Relaxed structures from a DFT study of these cases:
- an O vacancy with added 2 F near the interface of amorphous Al2O3 on amorphous In3GaZn2O8
- an O vacancy near the interface of amorphous Al2O3 on amorphous In3GaZn2O8

They can include metastable forms and reference structures, such as a clean host or a free molecule. Learned potentials proposed many of the starting structures, and made any amorphous part.

A periodic cell (Al52F2Ga10In30O157Zn20), relaxed in HSE06:
271
Lattice="11 0 0 0 11 0 0 0 26.1985" pbc="T T T"
In 8.24 3.553 0.278
O 7.437 9.485 0.333
O 5.46 7.083 0.423
In 2.533 3.783 0.586
O 10.882 10.476 0.704
Zn 3.482 0.389 0.771
Zn 6.75 0.214 0.858
O 9.359 5.145 1.009
Ga 5.717 5.261 0.994
O 6.017 3.194 1.075
In 3.419 7.409 1.091
O 1.333 7.674 1.107
In 9.262 9.265 1.227
O 3.863 5.176 1.408
In 0.101 6.14 1.537
O 9.121 2.347 1.692
Zn 1.232 9.509 1.74
O 3.201 9.672 1.666
Zn 10.94 2.777 1.759
O 3.269 2.103 1.885
O 1.091 4.261 2.209
O 9.45 7.56 2.398
O 5.699 0.176 2.47
O 0.786 1.149 2.578
O 6.553 5.721 2.658
Zn 8.476 5.739 2.666
O 8.716 10.626 2.72
In 5.317 2.209 2.754
O 3.921 7.283 3.131
Ga 10.338 0.24 3.366
Zn 4.062 5.215 3.412
Ga 2.317 1.65 3.479
In 4.215 9.54 3.512
Zn 8.8 2.747 3.558
O 0.212 9.567 3.58
O 0.534 6.623 3.698
O 7.086 2.016 3.943
O 9.449 4.535 3.997
Ga 10.151 7.854 4.144
O 6.082 8.976 4.14
O 4.695 3.57 4.161
In 7.201 10.749 4.233
O 3.415 0.403 4.291
In 0.642 4.546 4.347
Zn 2.318 7.19 4.303
In 6.399 6.956 4.536
O 9.965 1.515 4.613
O 1.741 2.71 4.885
O 2.645 5.357 4.86
O 8.507 7.208 4.988
O 2.927 8.79 5.2
Zn 1.161 9.603 5.325
In 6.26 2.931 5.624
O 6.829 5.05 5.637
O 8.697 10.209 5.709
O 10.798 8.226 5.907
Zn 4.243 0.559 6.043
O 6.253 0.554 5.993
In 8.925 5.036 6.04
O 5.154 7.005 6.244
In 3.081 3.979 6.261
O 0.068 4.937 6.305
In 9.149 1.087 6.494
Zn 1.134 1.673 6.513
O 4.458 2.453 6.595
O 8.077 2.994 6.731
In 8.83 8.458 6.876
O 1.145 10.733 6.851
Zn 0.332 6.67 7.044
In 3.875 8.318 7.102
Zn 5.846 5.541 7.29
O 10.572 2.107 7.49
O 9.299 6.474 7.626
O 4.281 10.342 7.603
O 2.095 2.882 7.759
O 1.769 7.823 7.835
O 7.125 8.788 8.016
In 6.411 10.803 7.993
O 4.154 4.768 8.061
Ga 0.912 9.525 8.191
O 8.335 0.604 8.401
In 3.979 2.565 8.694
In 7.762 2.81 8.837
O 10.165 9.194 8.792
O 5.935 1.755 8.905
O 6.8 4.859 8.885
In 0.344 3.054 9.118
Zn 8.605 5.635 9.24
O 4.342 8.076 9.211
O 9.408 3.88 9.698
Zn 2.26 7.553 9.79
O 1.798 9.691 9.814
In 6.527 8.201 9.916
In 3.93 10.13 9.858
O 3.259 1.091 9.971
In 4.799 5.234 10.029
In 9.255 0.108 10.176
O 6.037 10.234 10.203
O 10.852 1.35 10.337
Ga 10.136 8.093 10.335
O 1.803 3.797 10.378
O 8.485 7.237 10.402
O 0.511 6.948 10.604
Zn 1.504 0.478 10.655
O 4.593 3.287 10.695
Zn 5.941 1.656 10.912
O 7.954 1.696 10.88
O 3.187 6.347 11.025
O 5.984 6.526 11.117
O 9.835 9.546 11.522
Ga 2.964 2.837 11.562
In 1.406 5.364 11.823
In 9.212 2.975 11.862
O 3.705 9.534 12.015
Zn 7.855 6.416 12.137
O 2.091 1.37 12.295
In 4.46 7.485 12.284
O 10.85 3.997 12.383
O 7.934 4.549 12.583
O 5.332 1.233 12.681
O 6.216 8.548 12.691
O 2.9 4.166 12.835
Zn 5.524 10.344 12.763
O 10.039 1.43 13.32
Ga 9.921 8.979 13.301
O 8.688 7.598 13.49
Ga 0.857 1.456 13.611
In 2.471 9.444 13.675
O 0.624 8.405 13.758
O 0.855 5.705 13.949
O 3.415 7.505 14.014
Al 10.96 4.232 14.103
Ga 5.898 2.046 14.198
O 5.681 3.888 14.241
Al 7.53 4.21 14.267
Zn 3.851 4.49 14.377
O 7.707 2.411 14.451
In 7.115 8.5 14.58
O 6.381 10.457 14.644
O 1.4 10.987 14.581
O 0.961 2.924 14.723
O 9.44 9.941 14.825
Al 0.754 7.085 14.947
O 9.448 4.499 14.964
In 9.142 1.081 15.209
O 7.289 5.677 15.354
O 3.066 9.353 15.731
O 5.254 1.551 15.918
O 4.066 5.747 15.94
Al 8.986 5.931 15.932
O 10.208 7.233 15.858
Al 3.646 7.606 15.864
O 5.631 7.648 15.94
O 1.932 6.833 16.205
Al 6.17 0.048 16.265
O 3.026 3.515 16.314
Al 9.774 8.948 16.292
Al 1.846 10.527 16.29
Al 5.789 5.823 16.398
Al 1.24 2.653 16.468
O 8.082 8.463 16.599
O 10.407 2.068 16.668
O 7.84 0.388 16.786
Al 2.422 5.187 16.761
O 2.033 1.158 16.915
O 0.304 9.695 16.922
Al 4.55 2.826 16.971
O 0.691 4.286 17.113
O 5.748 4.14 17.228
O 5.521 9.83 17.345
Al 9.776 3.525 17.446
O 8.902 5.098 17.494
Al 6.543 8.264 17.474
O 8.051 2.83 17.841
O 3.896 7.734 17.903
O 6.651 6.364 17.955
Al 7.286 4.412 18.094
O 2.598 10.245 18.176
Al 4.118 9.419 18.325
Al 7.917 1.174 18.366
O 4.215 1.974 18.464
O 2.588 5.302 18.528
Al 2.526 1.12 18.742
Al 0.875 9.575 18.651
O 1.448 2.578 18.92
Al 1.113 4.353 19.072
Al 2.813 6.958 19.058
O 1.367 7.935 19.105
O 6.491 0.577 19.213
O 10.159 3.445 19.238
O 6.828 8.522 19.224
O 10.2 9.049 19.258
O 9.333 0.821 19.38
O 0.011 5.68 19.44
O 0.806 0.202 19.503
Al 10.878 1.82 19.552
Al 7.218 6.821 19.657
Al 10.701 7.384 19.829
O 7.533 4.658 19.858
O 8.938 6.778 19.949
Al 5.065 1.476 19.975
Al 9.409 5.013 19.981
O 4.55 9.532 20.04
Al 6.343 9.925 20.333
Al 9.491 10.281 20.272
O 3.315 0.91 20.459
O 3.434 6.763 20.727
O 5.967 6.294 20.828
O 5.921 2.793 20.966
O 1.696 4.375 21.032
O 7.987 10.089 21.077
O 0.377 1.851 21.287
Al 6.194 4.565 21.25
O 2.097 9.731 21.334
Al 0.983 0.122 21.369
O 5.555 0.354 21.438
O 0.335 7.278 21.502
Al 3.794 10.428 21.456
Al 2.917 5.435 21.741
Al 4.962 7.473 21.727
O 10.463 10.27 21.714
O 9.711 4.71 21.751
O 6.115 8.808 21.945
Al 1.306 3.021 22.128
O 4.309 4.486 22.249
Al 1.762 8.199 22.25
Al 6.468 1.636 22.286
Al 0.149 5.684 22.421
F 8.287 7.433 22.564
O 3.594 8.346 22.638
Al 7.704 9.253 22.602
O 8.163 2.095 22.778
O 7.165 4.697 22.791
Al 8.714 3.811 22.923
O 1.938 6.257 23.01
O 2.664 2.351 23.076
O 1.092 0.229 23.196
O 0.572 4.029 23.326
O 3.906 10.894 23.332
Al 4.094 3.272 23.498
O 5.254 6.658 23.475
Al 10.713 10.056 23.488
O 7.022 10.909 23.616
O 5.553 2.289 23.681
O 0.875 8.61 23.819
O 9.111 9.246 23.758
Al 2.52 0.768 23.926
O 10.513 6.34 23.995
Al 6.626 5.777 24.11
Al 8.338 1.019 24.245
Al 9.214 7.529 24.226
Al 4.193 7.859 24.203
Al 5.36 10.749 24.322
O 9.994 0.523 24.602
O 9.27 3.833 24.605
Al 1.271 6.914 24.662
O 7.585 7.092 24.888
O 5.311 9.067 24.879
Al 10.988 4.135 24.961
O 2.928 7.36 25.24
O 3.972 3.358 25.274
O 6.485 4.65 25.478
O 2.073 0.624 25.602
O 7.443 1.737 25.609
Al 5.654 2.541 25.56
O 5.097 0.735 25.812
Al 0.3 0.831 25.824
O 1.095 5.319 25.757
Al 6.539 8.186 25.838
F 9.895 7.891 25.858
O 0.463 2.672 25.978
